Relaxed structures from a DFT study of an O vacancy in amorphous In-Zn oxide (In:Zn = 1:3)

They can include metastable forms and reference structures, such as a clean host or a free molecule. Learned potentials proposed many of the starting structures, and made any amorphous part.

A periodic cell (In18O80Zn54, charge +2), relaxed in r2SCAN:
152
Lattice="12.3602 0 0 0 12.3602 0 0 0 12.3602" pbc="T T T"
O 11.157 9.907 0.289
O 5.025 6.853 0.432
O 0.924 8.086 0.399
Zn 0.851 9.989 0.393
Zn 3.607 1.423 0.496
In 1.334 3.495 0.726
O 11.586 3.485 0.802
O 6.8 4.205 0.827
O 2.542 5.224 0.758
O 6.383 0.84 0.943
O 1.608 1.411 0.897
Zn 8.739 3.796 0.975
O 9.318 5.668 0.979
O 3.854 11.816 1.013
O 11.166 0.177 1.073
Zn 11.289 7.896 1.06
Zn 8.336 0.42 1.266
Zn 4.19 8.466 1.368
Zn 1.651 6.75 1.571
O 4.18 2.713 1.685
Zn 6.079 2.621 1.757
Zn 11.018 5.011 1.828
Zn 6.034 5.799 1.753
Zn 11.045 1.917 1.933
O 9.062 2.123 1.968
Zn 2.128 12.149 1.963
Zn 11.291 10.893 2.091
In 7.513 9.08 2.156
O 0.973 10.624 2.288
In 5.563 11.76 2.282
Zn 3.468 4.338 2.354
O 12.226 6.377 2.365
O 9.773 8.303 2.415
O 5.376 9.623 2.445
O 7.746 11.241 2.357
O 7.212 7.031 2.737
O 2.915 7.775 2.688
O 1.626 3.863 2.838
Zn 9.063 6.424 2.779
O 4.827 5.231 3.313
O 9.755 4.641 3.449
Zn 1.749 9.158 3.374
O 11.988 1.819 3.614
O 2.501 0.552 3.698
O 6.635 2.303 3.688
Zn 1.504 2.226 3.789
Zn 0.793 5.346 3.806
O 10.333 10.947 3.781
In 8.557 2.985 3.929
Zn 3.762 6.688 4.204
In 10.553 8.837 4.348
Zn 8.357 11.07 4.268
Zn 11.081 0.27 4.406
O 7.393 9.308 4.419
O 5.301 11.979 4.404
Zn 5.658 3.888 4.468
O 0.261 8.828 4.581
In 5.226 9.781 4.766
Zn 1.839 11.445 4.809
In 7.257 7.172 4.947
O 2.987 9.895 4.939
O 9.806 1.737 5.031
O 7.285 4.923 4.973
Zn 3.686 1.139 5.078
O 2.102 6.072 5.063
O 9.491 7.124 5.123
O 11.988 4.603 5.21
O 5.154 7.662 5.152
Zn 11.468 2.769 5.341
Zn 10.207 5.333 5.267
O 0.209 12.109 5.596
In 6.382 0.943 5.734
O 4.788 2.62 5.723
Zn 1.347 7.734 5.716
O 2.01 2.602 5.752
O 7.985 11.89 5.962
O 10.182 9.446 6.402
O 7.612 2.43 6.622
Zn 11.645 10.711 6.638
O 2.957 12.328 6.603
Zn 0.604 5.256 6.674
Zn 9.17 1.108 6.759
In 1.126 1.147 6.939
In 3.386 3.713 6.975
In 7.654 4.67 6.994
O 12.222 7.048 7.046
O 9.709 4.92 7.133
O 7.168 6.906 7.133
Zn 10.324 7.553 7.053
O 5.152 9.73 7.074
Zn 5.162 7.627 7.158
In 3.054 10.13 7.17
O 11.679 2.272 7.3
Zn 8.847 10.614 7.344
O 2.601 8.025 7.373
O 4.41 5.571 7.462
O 10.293 11.975 7.453
O 0.89 10.19 7.602
O 5.913 0.399 7.862
O 1.773 4.739 8.03
Zn 0.74 8.267 8.201
Zn 3.999 0.437 8.266
Zn 10.521 3.583 8.256
Zn 2.87 6.403 8.4
Zn 7.075 2.055 8.493
Zn 6.063 10.85 8.479
O 3.514 2.337 8.611
O 9.279 1.939 8.831
O 6.833 4.154 8.787
O 7.808 9.927 8.939
O 0.926 0.666 8.989
In 11.093 0.725 8.984
In 7.758 7.742 8.99
O 9.919 7.761 8.977
Zn 5.437 5.545 9.102
O 3.227 11.099 9.162
O 5.695 7.497 9.482
In 1.053 10.961 9.571
O 11.361 4.606 9.797
Zn 1.052 4.801 9.872
Zn 2.135 1.845 10.034
O 0.711 8.831 10.019
O 11.213 11.036 10.031
Zn 4.722 2.685 10.142
Zn 10.159 6.068 10.115
O 2.453 6.269 10.313
O 6.659 2.061 10.436
O 8.153 6.153 10.497
In 11.005 9.004 10.516
O 5.814 11.129 10.611
Zn 8.789 1.538 10.733
O 5.011 4.504 10.735
O 3.833 1.066 10.974
O 11.203 1.349 10.971
O 1.33 3.269 10.997
In 7.183 4.256 10.972
Zn 7.608 10.392 11.018
Zn 2.086 7.964 11.181
Zn 11.052 3.305 11.255
Zn 5.524 8.082 11.339
In 3.74 11.105 11.287
Zn 6.148 0.496 11.416
O 9.035 3.319 11.448
O 10.528 7.362 11.636
O 1.513 11.392 11.594
O 8.536 12.123 11.634
Zn 3.804 5.629 11.734
O 3.73 9.03 11.789
Zn 10.442 11.646 11.802
Zn 0.301 0.636 12.098
Zn 8.618 7.115 12.193
O 7.446 8.773 12.215

A periodic cell (In18O80Zn54, charge +2), relaxed in HSE06:
152
Lattice="12.3602 0 0 0 12.3602 0 0 0 12.3602" pbc="T T T"
O 11.155 9.905 0.279
O 5.017 6.851 0.433
O 0.925 8.085 0.388
Zn 0.844 9.987 0.389
Zn 3.6 1.405 0.503
In 1.335 3.492 0.723
O 2.531 5.214 0.749
O 11.596 3.481 0.8
O 6.81 4.216 0.816
O 1.611 1.415 0.897
O 6.365 0.827 0.95
Zn 8.74 3.805 0.964
O 9.329 5.678 0.991
O 3.855 11.805 1.016
O 11.185 0.168 1.061
Zn 11.289 7.886 1.056
Zn 8.312 0.407 1.254
Zn 4.186 8.461 1.371
O 4.191 2.737 1.631
Zn 1.645 6.747 1.558
Zn 6.081 2.625 1.746
Zn 11.015 4.999 1.835
Zn 6.031 5.803 1.76
Zn 11.051 1.905 1.92
O 9.064 2.111 1.948
Zn 2.129 12.148 1.97
Zn 11.288 10.888 2.083
In 7.499 9.078 2.168
Zn 3.468 4.331 2.343
O 0.975 10.622 2.278
In 5.559 11.747 2.286
O 12.228 6.362 2.357
O 9.779 8.313 2.423
O 7.731 11.227 2.357
O 5.371 9.625 2.454
O 7.212 7.041 2.746
O 2.904 7.774 2.685
O 1.629 3.854 2.832
Zn 9.061 6.432 2.788
O 4.815 5.227 3.314
Zn 1.742 9.161 3.37
O 9.73 4.622 3.451
O 11.975 1.816 3.618
O 2.505 0.558 3.701
O 6.649 2.339 3.678
Zn 1.488 2.222 3.79
Zn 0.792 5.334 3.806
O 10.331 10.947 3.777
In 8.577 2.944 3.898
Zn 3.762 6.69 4.204
In 10.554 8.839 4.344
Zn 8.351 11.061 4.27
Zn 11.082 0.265 4.417
O 7.375 9.307 4.423
O 5.322 11.976 4.404
Zn 5.678 3.903 4.481
O 0.251 8.831 4.572
In 5.219 9.781 4.77
Zn 1.854 11.46 4.827
O 2.985 9.897 4.949
O 9.804 1.736 5.035
O 7.263 4.969 5.007
In 7.252 7.182 4.958
Zn 3.67 1.158 5.095
O 2.086 6.091 5.06
O 9.491 7.132 5.113
O 11.978 4.603 5.208
O 5.154 7.672 5.158
Zn 11.464 2.77 5.349
Zn 10.193 5.333 5.262
O 0.212 12.114 5.604
O 4.79 2.62 5.728
Zn 1.34 7.752 5.719
In 6.377 0.933 5.752
O 2.02 2.586 5.768
O 7.984 11.895 5.963
O 10.184 9.451 6.388
O 7.597 2.423 6.621
Zn 0.623 5.281 6.648
Zn 11.648 10.713 6.645
O 2.947 12.324 6.609
Zn 9.167 1.105 6.761
In 1.119 1.142 6.942
In 3.392 3.698 6.991
In 7.658 4.669 6.994
O 9.7 4.896 7.122
O 7.178 6.925 7.146
O 12.226 7.06 7.052
Zn 10.334 7.573 7.054
O 5.139 9.739 7.073
Zn 5.184 7.642 7.161
In 3.055 10.127 7.176
O 11.68 2.259 7.306
Zn 8.853 10.615 7.347
O 2.599 8.031 7.384
O 4.409 5.547 7.47
O 10.298 11.972 7.465
O 0.899 10.198 7.607
O 5.907 0.392 7.861
O 1.772 4.728 8.015
Zn 0.752 8.278 8.204
Zn 3.996 0.432 8.267
Zn 10.521 3.578 8.258
Zn 2.873 6.388 8.386
Zn 7.078 2.059 8.491
Zn 6.062 10.843 8.487
O 3.526 2.335 8.619
O 9.284 1.922 8.829
O 6.855 4.162 8.788
O 7.804 9.924 8.943
O 0.927 0.662 8.984
In 11.096 0.722 8.982
In 7.766 7.747 8.996
O 9.918 7.775 8.981
Zn 5.46 5.554 9.093
O 3.222 11.094 9.166
O 5.712 7.503 9.485
In 1.055 10.964 9.569
O 11.356 4.602 9.801
Zn 1.055 4.787 9.862
Zn 2.144 1.843 10.027
O 0.709 8.841 10.02
O 11.222 11.027 10.03
Zn 4.729 2.699 10.149
Zn 10.161 6.076 10.115
O 2.454 6.266 10.302
O 6.665 2.063 10.433
O 8.152 6.159 10.5
In 11.02 9.005 10.523
O 5.801 11.131 10.623
Zn 8.775 1.54 10.727
O 5.03 4.514 10.728
O 3.858 1.064 10.976
O 11.211 1.34 10.958
O 1.347 3.263 10.999
In 7.189 4.263 10.968
Zn 7.592 10.404 11.034
Zn 2.085 7.96 11.17
Zn 11.048 3.295 11.255
Zn 5.522 8.079 11.344
In 3.735 11.093 11.289
Zn 6.097 0.515 11.415
O 9.03 3.322 11.441
O 10.527 7.372 11.628
O 1.521 11.387 11.582
O 8.542 12.123 11.637
Zn 3.802 5.619 11.73
O 3.73 9.032 11.788
Zn 10.445 11.65 11.793
Zn 0.31 0.63 12.097
Zn 8.623 7.121 12.192
O 7.445 8.779 12.234

A periodic cell (In18O80Zn54, charge +2), relaxed in r2SCAN:
152
Lattice="12.3602 0 0 0 12.3602 0 0 0 12.3602" pbc="T T T"
O 11.096 9.875 0.113
O 4.984 6.965 0.438
O 1.129 8.038 0.491
Zn 3.537 1.536 0.591
Zn 0.654 9.983 0.578
O 2.86 4.909 0.799
O 6.365 0.9 0.943
O 11.464 3.331 0.882
In 1.182 3.607 0.86
O 6.781 4.276 0.899
Zn 11.672 7.048 0.995
O 3.868 11.841 0.964
O 1.595 1.468 1.06
Zn 8.744 3.787 1.057
Zn 8.229 0.281 1.218
O 11.271 12.305 1.324
Zn 2.069 6.552 1.426
Zn 4.07 8.584 1.372
O 9.531 5.475 1.522
O 8.781 8.442 1.498
Zn 6.164 2.671 1.835
Zn 5.943 5.866 1.807
Zn 10.958 1.753 1.867
O 8.977 1.962 1.923
O 0.314 5.604 1.946
Zn 10.344 9.589 1.852
Zn 2.192 12.043 1.923
O 4.306 2.278 2.114
Zn 11.013 4.596 2.381
O 7.556 11.275 2.43
In 5.438 11.965 2.387
Zn 3.597 3.989 2.502
In 7.105 9.168 2.476
O 0.988 10.623 2.453
O 11.538 8.147 2.609
O 5.109 9.777 2.603
Zn 8.838 6.745 2.686
O 2.88 7.746 2.738
O 1.754 3.621 2.972
O 6.918 7.111 3.002
Zn 1.102 8.652 2.955
O 4.776 5.215 3.342
Zn 11.674 11.898 3.37
O 11.808 1.581 3.638
O 10.258 10.488 3.619
O 2.471 0.286 3.748
Zn 1.42 1.901 3.691
O 6.659 2.506 3.794
Zn 1.163 5.287 3.778
In 8.686 2.325 3.984
O 10.056 3.819 3.989
Zn 3.963 6.747 4.247
Zn 8.5 11.127 4.234
Zn 1.669 10.927 4.504
O 5.321 12.114 4.534
Zn 5.703 4.054 4.645
O 9.433 7.072 4.557
In 10.882 8.632 4.597
O 7.31 9.512 4.648
O 0.565 9.035 4.85
In 5.194 9.935 4.992
O 8.45 0.508 5.082
Zn 3.666 0.975 5.06
Zn 11.706 2.957 5.066
O 12.122 4.879 5.059
Zn 10.244 5.407 5.141
O 2.229 6.219 5.125
In 7.254 7.32 5.216
O 3.089 9.831 5.243
O 7.085 5.213 5.29
O 0.16 11.894 5.323
O 5.15 7.772 5.478
Zn 2.059 8.093 5.637
In 6.411 1.263 5.684
O 1.644 2.56 5.732
O 4.63 2.627 5.684
Zn 0.687 5.689 6.523
O 10.241 9.277 6.527
Zn 11.66 10.662 6.522
O 7.909 2.597 6.581
O 2.908 0.124 6.705
In 0.87 0.926 6.755
Zn 9.433 1.271 6.786
O 11.277 2.245 6.904
In 3.102 3.614 6.916
In 7.956 4.773 7.069
O 9.999 5.144 7.088
O 12.064 7.199 7.111
O 5.108 10.016 7.232
O 7.988 7.091 7.267
In 3.001 10.406 7.318
Zn 10.122 7.32 7.36
Zn 4.837 7.983 7.443
O 10.298 11.936 7.366
O 4.189 5.346 7.454
O 2.736 8.11 7.585
O 0.875 10.329 7.66
Zn 9.22 10.376 7.739
O 5.979 0.628 7.753
Zn 11.076 3.822 8.009
O 1.491 4.743 7.997
Zn 0.717 8.386 8.109
Zn 4.027 0.64 8.231
Zn 2.795 6.295 8.431
Zn 7.188 2.147 8.506
Zn 6.125 11.116 8.489
O 3.381 2.427 8.682
O 7.011 4.222 8.792
O 0.684 0.767 8.891
Zn 5.445 5.417 8.872
O 7.781 10.091 8.879
O 9.091 1.587 8.96
In 10.898 0.556 9.144
O 5.571 7.416 9.213
In 7.695 7.867 9.247
O 9.869 7.811 9.266
O 3.094 11.353 9.26
In 0.936 11.041 9.66
O 11.308 4.534 9.8
Zn 0.998 4.812 9.928
Zn 1.957 1.905 10.004
O 0.742 8.855 10.005
O 11.124 10.95 9.991
Zn 4.623 2.797 10.158
Zn 10.078 5.948 10.265
O 2.409 6.24 10.371
O 6.578 2.172 10.456
O 5.738 11.359 10.526
In 11.079 8.864 10.622
O 5.057 4.598 10.655
O 8.153 6.148 10.739
Zn 8.62 1.533 10.864
Zn 7.552 10.589 10.892
In 7.167 4.295 11.034
O 11.186 1.201 11.139
O 3.737 1.251 11.077
O 1.129 3.269 11.085
Zn 2.107 8.027 11.141
Zn 5.406 8.105 11.193
Zn 11.056 3.193 11.287
O 7.297 8.713 11.269
In 3.684 11.181 11.29
Zn 5.907 0.679 11.459
O 9.015 3.304 11.528
Zn 3.859 5.652 11.697
O 3.737 9.094 11.732
O 1.436 11.356 11.706
O 8.564 12.08 11.683
O 10.636 7.13 11.765
Zn 10.477 11.661 11.925
Zn 8.639 7.433 12.197
Zn 0.312 0.602 12.308

A periodic cell (In18O80Zn54, charge +2), relaxed in HSE06:
152
Lattice="12.3602 0 0 0 12.3602 0 0 0 12.3602" pbc="T T T"
O 11.078 9.881 0.103
O 4.983 6.963 0.432
O 1.121 8.052 0.488
Zn 3.539 1.522 0.592
Zn 0.634 9.996 0.575
O 2.834 4.916 0.789
O 11.48 3.323 0.884
In 1.187 3.596 0.858
O 6.784 4.274 0.892
O 6.348 0.882 0.954
O 1.601 1.469 1.049
Zn 11.668 7.058 0.999
O 3.871 11.827 0.966
Zn 8.741 3.796 1.05
Zn 8.214 0.278 1.213
O 11.272 12.31 1.308
Zn 2.044 6.556 1.423
Zn 4.067 8.577 1.369
O 9.538 5.467 1.55
O 8.759 8.445 1.503
Zn 6.164 2.664 1.834
Zn 5.944 5.867 1.81
Zn 10.325 9.59 1.846
Zn 10.952 1.749 1.872
O 8.972 1.959 1.924
Zn 2.199 12.053 1.93
O 0.305 5.617 1.958
O 4.307 2.314 2.086
Zn 11.021 4.585 2.383
O 7.552 11.26 2.424
In 5.445 11.933 2.38
Zn 3.586 4.007 2.486
In 7.104 9.158 2.505
O 0.986 10.636 2.453
O 11.525 8.165 2.607
O 5.121 9.766 2.6
Zn 8.847 6.755 2.694
O 2.867 7.749 2.728
O 1.746 3.626 2.963
O 6.927 7.107 3.016
Zn 1.093 8.668 2.954
O 4.772 5.216 3.344
Zn 11.683 11.894 3.363
O 11.812 1.575 3.639
O 10.252 10.497 3.618
O 2.474 0.298 3.75
Zn 1.421 1.913 3.703
O 6.662 2.515 3.8
Zn 1.152 5.279 3.789
In 8.675 2.322 3.97
O 10.046 3.799 3.999
Zn 3.957 6.75 4.242
Zn 8.492 11.138 4.225
Zn 1.676 10.942 4.512
O 5.334 12.109 4.522
Zn 5.705 4.059 4.647
O 9.446 7.077 4.567
In 10.875 8.647 4.586
O 7.299 9.514 4.657
O 0.551 9.04 4.847
In 5.191 9.936 5.002
O 8.446 0.525 5.074
Zn 3.675 0.961 5.069
Zn 11.679 2.945 5.071
O 12.114 4.862 5.065
Zn 10.239 5.398 5.147
O 2.219 6.24 5.117
In 7.254 7.317 5.224
O 7.076 5.223 5.314
O 3.092 9.839 5.252
O 0.172 11.904 5.339
O 5.156 7.78 5.474
Zn 2.046 8.107 5.641
In 6.413 1.271 5.682
O 4.639 2.617 5.694
O 1.67 2.55 5.751
Zn 0.691 5.686 6.519
O 10.257 9.273 6.517
Zn 11.671 10.665 6.527
O 7.899 2.594 6.589
O 2.908 0.113 6.711
In 0.881 0.929 6.756
Zn 9.435 1.268 6.789
O 11.278 2.242 6.909
In 3.115 3.598 6.933
In 7.949 4.771 7.074
O 9.98 5.135 7.09
O 12.072 7.183 7.14
O 5.094 10.023 7.228
O 7.986 7.098 7.268
In 2.997 10.406 7.323
Zn 10.13 7.326 7.367
Zn 4.833 7.996 7.441
O 10.297 11.929 7.373
O 4.192 5.317 7.468
O 2.737 8.107 7.587
O 5.984 0.62 7.74
O 0.885 10.322 7.669
Zn 9.229 10.362 7.731
Zn 11.047 3.817 8.018
O 1.503 4.736 7.992
Zn 0.725 8.384 8.12
Zn 4.033 0.633 8.227
Zn 2.8 6.282 8.426
Zn 7.2 2.142 8.503
Zn 6.13 11.111 8.48
O 3.392 2.417 8.687
O 7.019 4.226 8.794
O 0.684 0.757 8.878
Zn 5.457 5.422 8.877
O 7.781 10.087 8.864
O 9.116 1.588 8.955
In 10.907 0.542 9.138
O 5.583 7.418 9.203
In 7.699 7.867 9.242
O 9.866 7.829 9.274
O 3.089 11.341 9.265
In 0.939 11.037 9.659
O 11.305 4.533 9.807
Zn 0.999 4.807 9.922
Zn 1.962 1.905 9.995
O 0.731 8.861 10.012
O 11.136 10.949 9.986
Zn 4.637 2.795 10.161
Zn 10.078 5.957 10.277
O 2.412 6.245 10.369
O 6.592 2.167 10.453
O 5.73 11.357 10.526
In 11.082 8.869 10.625
O 5.071 4.593 10.658
O 8.149 6.146 10.734
Zn 8.626 1.54 10.851
Zn 7.544 10.595 10.874
In 7.173 4.296 11.03
O 3.765 1.244 11.079
O 11.195 1.198 11.119
O 1.147 3.267 11.084
Zn 2.103 8.031 11.139
Zn 5.411 8.106 11.19
O 7.302 8.715 11.25
Zn 11.055 3.187 11.29
In 3.684 11.175 11.289
Zn 5.898 0.681 11.458
O 9.012 3.31 11.527
Zn 3.858 5.639 11.694
O 3.742 9.099 11.726
O 1.436 11.357 11.695
O 8.559 12.086 11.68
O 10.627 7.148 11.768
Zn 10.472 11.67 11.911
Zn 8.634 7.456 12.183
Zn 0.314 0.601 12.307

A periodic cell (In18O80Zn54, charge +2), relaxed in r2SCAN:
152
Lattice="12.3602 0 0 0 12.3602 0 0 0 12.3602" pbc="T T T"
O 11.088 9.849 0.07
O 4.98 6.976 0.398
O 1.089 8.012 0.439
Zn 0.653 9.958 0.547
Zn 3.543 1.544 0.567
O 2.872 4.917 0.788
O 6.375 0.932 0.914
O 11.497 3.333 0.88
In 1.214 3.607 0.873
O 6.817 4.31 0.877
O 3.874 11.864 0.944
O 1.597 1.463 1.038
Zn 8.795 3.86 1.026
Zn 11.61 7.007 0.969
Zn 8.238 0.294 1.147
Zn 4.059 8.598 1.343
O 11.241 12.28 1.3
Zn 2.048 6.558 1.398
O 9.638 5.518 1.504
O 8.791 8.465 1.459
Zn 10.97 1.742 1.821
O 8.987 2.003 1.819
Zn 6.174 2.701 1.8
Zn 5.938 5.899 1.775
Zn 10.357 9.61 1.826
O 0.326 5.606 1.942
Zn 2.207 12.036 1.919
O 4.32 2.298 2.083
Zn 11.058 4.577 2.42
In 7.105 9.183 2.426
O 0.986 10.616 2.419
O 7.572 11.293 2.372
In 5.458 11.985 2.352
Zn 3.605 4.001 2.497
Zn 8.857 6.765 2.642
O 11.523 8.141 2.567
O 5.111 9.795 2.565
O 2.877 7.753 2.699
Zn 1.09 8.639 2.92
O 1.768 3.624 2.978
O 6.939 7.124 2.959
O 4.791 5.236 3.306
Zn 11.659 11.908 3.355
O 11.787 1.59 3.609
O 10.262 10.49 3.587
O 2.44 0.286 3.742
Zn 1.402 1.909 3.693
O 6.675 2.523 3.76
Zn 1.177 5.295 3.791
In 8.7 2.307 3.888
O 10.041 3.818 3.972
Zn 3.964 6.751 4.225
Zn 8.504 11.106 4.206
O 9.426 7.053 4.531
Zn 1.63 10.909 4.485
O 5.329 12.135 4.5
Zn 5.707 4.067 4.605
In 10.88 8.619 4.565
O 7.3 9.523 4.594
O 0.569 8.995 4.813
In 5.181 9.948 4.95
O 8.463 0.516 5.002
Zn 3.666 0.978 5.025
O 12.096 4.895 5.032
Zn 11.687 2.966 5.073
O 2.258 6.202 5.116
Zn 10.201 5.386 5.169
In 7.27 7.342 5.181
O 3.076 9.834 5.203
O 7.075 5.232 5.257
O 0.129 11.896 5.308
O 5.163 7.787 5.443
O 4.628 2.644 5.634
Zn 2.064 8.068 5.604
In 6.414 1.288 5.658
O 1.632 2.584 5.717
O 10.242 9.287 6.444
Zn 11.582 10.705 6.502
O 7.904 2.56 6.6
Zn 0.556 5.61 6.588
O 2.904 0.141 6.675
In 0.866 0.941 6.73
Zn 9.455 1.187 6.656
O 11.25 2.152 6.83
In 3.116 3.65 6.872
In 7.908 4.798 7.046
O 9.96 5.047 7.098
O 12.005 7.153 7.195
O 5.08 10.04 7.18
O 8.006 7.097 7.257
In 2.976 10.422 7.275
O 4.22 5.383 7.406
Zn 10.089 7.33 7.391
Zn 4.827 8.008 7.403
O 10.19 11.899 7.451
O 2.721 8.135 7.552
O 0.842 10.357 7.621
O 5.98 0.676 7.738
O 1.558 4.772 7.972
Zn 0.698 8.415 8.047
Zn 9.382 10.175 7.993
Zn 4.02 0.656 8.202
Zn 10.638 3.545 8.151
Zn 2.803 6.322 8.387
Zn 6.105 11.162 8.413
Zn 7.246 2.189 8.49
O 3.401 2.454 8.644
O 6.995 4.26 8.786
O 0.7 0.794 8.877
Zn 5.429 5.454 8.855
O 7.687 10.16 8.864
O 9.344 1.978 8.95
In 10.923 0.571 9.121
O 9.766 8.372 9.087
O 5.554 7.451 9.188
In 7.662 7.936 9.224
O 3.087 11.367 9.228
In 0.944 11.049 9.633
O 11.317 4.458 9.781
Zn 0.974 4.813 9.853
Zn 1.985 1.927 9.979
O 0.754 8.865 9.961
O 11.152 10.983 9.987
Zn 4.651 2.801 10.114
O 2.407 6.244 10.334
O 6.682 2.204 10.439
O 5.707 11.415 10.506
O 5.036 4.605 10.633
Zn 9.967 5.514 10.646
In 11.107 8.827 10.589
O 8.136 6.222 10.692
Zn 7.533 10.664 10.822
Zn 8.773 1.716 10.853
O 3.744 1.293 11.047
In 7.12 4.356 11.027
O 11.18 1.188 11.146
O 1.128 3.282 11.071
Zn 2.102 8.027 11.106
Zn 5.386 8.145 11.171
Zn 11.31 3.135 11.267
O 7.26 8.786 11.267
In 3.687 11.207 11.265
Zn 5.967 0.715 11.42
O 9.099 3.563 11.459
O 8.578 12.196 11.579
Zn 3.831 5.672 11.667
O 10.606 7.08 11.674
O 3.717 9.115 11.714
O 1.442 11.345 11.689
Zn 10.46 11.635 11.877
Zn 8.621 7.554 12.12
Zn 0.315 0.546 12.321

A periodic cell (In18O80Zn54, charge +2), relaxed in HSE06:
152
Lattice="12.3602 0 0 0 12.3602 0 0 0 12.3602" pbc="T T T"
O 11.069 9.854 0.06
O 4.978 6.973 0.394
O 1.083 8.027 0.437
Zn 0.632 9.972 0.544
Zn 3.545 1.529 0.568
O 2.842 4.924 0.774
O 6.359 0.912 0.925
O 11.51 3.327 0.88
In 1.216 3.597 0.873
O 6.815 4.305 0.868
O 3.877 11.851 0.946
O 1.602 1.465 1.027
Zn 8.785 3.862 1.018
Zn 11.614 7.024 0.969
Zn 8.223 0.29 1.144
Zn 4.058 8.59 1.341
O 11.242 12.286 1.284
Zn 2.025 6.562 1.397
O 9.629 5.512 1.519
O 8.769 8.467 1.465
Zn 10.964 1.74 1.825
O 8.98 1.999 1.824
Zn 6.173 2.691 1.8
Zn 5.941 5.898 1.779
Zn 10.336 9.614 1.82
Zn 2.212 12.046 1.924
O 0.315 5.621 1.954
O 4.318 2.336 2.052
In 5.464 11.952 2.346
Zn 11.057 4.575 2.411
O 0.983 10.63 2.418
O 7.568 11.277 2.369
Zn 3.594 4.021 2.477
In 7.104 9.171 2.455
O 11.509 8.161 2.566
O 5.123 9.783 2.563
Zn 8.868 6.775 2.653
O 2.864 7.757 2.69
Zn 1.081 8.656 2.92
O 1.76 3.632 2.968
O 6.948 7.12 2.973
O 4.787 5.236 3.309
Zn 11.669 11.905 3.349
O 11.796 1.585 3.606
O 10.256 10.501 3.587
O 2.447 0.298 3.743
Zn 1.406 1.922 3.704
O 6.678 2.533 3.766
Zn 1.165 5.289 3.802
In 8.688 2.309 3.878
O 10.033 3.802 3.973
Zn 3.959 6.752 4.223
Zn 8.495 11.119 4.2
O 9.439 7.06 4.543
Zn 1.641 10.925 4.492
O 5.342 12.131 4.49
Zn 5.709 4.073 4.61
In 10.873 8.637 4.554
O 7.291 9.524 4.605
O 0.556 9.003 4.811
O 8.462 0.534 4.997
Zn 3.673 0.966 5.038
O 12.09 4.876 5.039
In 5.18 9.948 4.96
Zn 11.659 2.954 5.069
O 2.246 6.225 5.108
Zn 10.199 5.377 5.169
In 7.269 7.338 5.189
O 3.08 9.842 5.213
O 7.067 5.242 5.284
O 0.143 11.906 5.321
O 5.169 7.795 5.441
O 4.638 2.634 5.647
Zn 2.053 8.084 5.607
In 6.416 1.295 5.656
O 1.666 2.57 5.731
O 10.261 9.286 6.439
Zn 11.598 10.708 6.509
O 7.897 2.556 6.605
Zn 0.558 5.61 6.585
O 2.901 0.129 6.683
In 0.874 0.946 6.73
Zn 9.456 1.185 6.664
O 11.258 2.147 6.832
In 3.127 3.632 6.89
In 7.908 4.797 7.053
O 9.945 5.031 7.093
O 12.012 7.14 7.225
O 5.067 10.047 7.177
O 8.011 7.101 7.258
In 2.972 10.422 7.282
O 4.218 5.355 7.419
Zn 10.097 7.348 7.392
Zn 4.822 8.023 7.403
O 10.197 11.895 7.456
O 2.722 8.132 7.554
O 0.854 10.35 7.632
O 5.981 0.667 7.726
O 1.562 4.76 7.967
Zn 9.382 10.173 7.982
Zn 0.705 8.413 8.062
Zn 4.023 0.65 8.198
Zn 10.633 3.543 8.155
Zn 2.803 6.308 8.379
Zn 6.111 11.156 8.405
Zn 7.244 2.187 8.486
O 3.41 2.445 8.65
O 6.998 4.26 8.783
O 0.702 0.785 8.865
O 9.359 1.959 8.943
Zn 5.44 5.46 8.856
O 7.687 10.153 8.852
In 10.937 0.562 9.114
O 9.767 8.383 9.097
O 5.569 7.453 9.177
In 7.67 7.933 9.22
O 3.083 11.354 9.236
In 0.948 11.045 9.635
O 11.317 4.456 9.789
Zn 0.974 4.812 9.848
Zn 1.991 1.923 9.974
O 0.74 8.871 9.971
O 11.167 10.988 9.984
Zn 4.661 2.804 10.117
O 2.409 6.25 10.331
O 6.69 2.202 10.437
O 5.701 11.413 10.51
O 5.049 4.604 10.633
In 11.105 8.833 10.591
Zn 9.968 5.515 10.662
O 8.132 6.217 10.687
Zn 8.776 1.718 10.84
Zn 7.523 10.663 10.807
O 3.771 1.289 11.048
In 7.124 4.356 11.022
O 11.186 1.186 11.127
O 1.138 3.277 11.07
Zn 2.096 8.031 11.104
Zn 5.393 8.142 11.167
O 7.267 8.781 11.248
Zn 11.325 3.127 11.264
In 3.69 11.198 11.265
Zn 5.956 0.719 11.42
O 9.094 3.567 11.454
O 8.573 12.197 11.581
Zn 3.83 5.66 11.664
O 10.599 7.094 11.675
O 3.723 9.117 11.707
O 1.445 11.346 11.68
Zn 10.457 11.646 11.862
Zn 8.619 7.563 12.113
Zn 0.318 0.546 12.319
